Relaxed structures: P6/mmm YSi2(10-10) on Fm-3m Al(100)

1 cell of YSi2(10-10) on 2 of Al(100), with [1-210] along [001]; the film is strained by +0.1% and −2.2% in the plane and +2.0% along its normal. The learned potential PET-MAD placed the film on the substrate, for up to three pairs of terminations. DFT then relaxed up to 6 Å on each side of the interface, with the rest of the substrate held and the rest of the film rigid, and the same atoms of each slab alone.

The interface (12 Al, 8 Si and 4 Y atoms), relaxed in r2SCAN+rVV10:
24
Lattice="2.8127 2.8127 0 -2.8127 2.8127 0 0 0 38.4" pbc="T T F"
Al -1.409 4.216 6.881
Al 1.404 4.216 6.881
Al -0.002 2.811 8.911
Al 2.81 2.811 8.911
Al 1.406 1.406 10.925
Al 1.406 4.219 10.925
Al 0 0.002 12.978
Al 0 2.814 12.994
Al 1.407 1.409 14.976
Al -1.406 1.409 15.058
Al 0.001 0.004 17.02
Al 0 2.817 17.036
Si 1.407 1.412 18.718
Y -1.405 1.412 20
Si 1.407 1.412 21.08
Si 0.001 0.006 22.346
Y -0.001 2.817 23.576
Si -0.003 0.003 24.765
Si 1.404 1.408 25.996
Y 1.404 4.221 27.099
Si 1.405 1.407 28.314
Si 2.805 2.819 29.556
Y -0.003 2.815 30.739
Si 2.808 2.81 31.838

The strained slab of P6/mmm YSi2(10-10) alone (8 Si and 4 Y atoms), relaxed in r2SCAN+rVV10:
12
Lattice="2.8127 2.8127 0 -2.8127 2.8127 0 0 0 25.92" pbc="T T F"
Si 1.403 1.417 6.49
Y -1.41 1.418 7.6
Si 1.402 1.419 8.757
Si -0.001 0.009 10.022
Y -0.001 2.822 11.222
Si -0.002 0.01 12.344
Si 1.405 1.415 13.574
Y -1.408 1.415 14.677
Si 1.406 1.414 15.893
Si -0.006 0.014 17.134
Y -0.002 2.822 18.317
Si -0.004 0.005 19.416
